Relaxed surfaces of MgBiK (P4/nmm)

Miller indices refer to the conventional cell with roughly a = 4.9 Å, c = 8.4 Å. A slab's termination, or an adsorbate's site, needn't be the most stable one. Unless it was free, the lattice is the bulk crystal's, which may come from another functional.

A (001) slab (4 Bi, 4 K and 4 Mg atoms), relaxed in r2SCAN:
12
Lattice="4.8977 0 0 0 4.8977 0 0 0 29.8554" pbc="T T F"
K 3.673 3.673 7.844
Bi 1.224 1.224 8.994
Mg 3.673 1.224 10.729
Mg 1.224 3.673 10.729
Bi 3.673 3.673 12.448
K 1.224 1.224 13.658
K 3.673 3.673 16.197
Bi 1.224 1.224 17.407
Mg 3.673 1.224 19.126
Mg 1.224 3.673 19.126
Bi 3.673 3.673 20.861
K 1.224 1.224 22.011
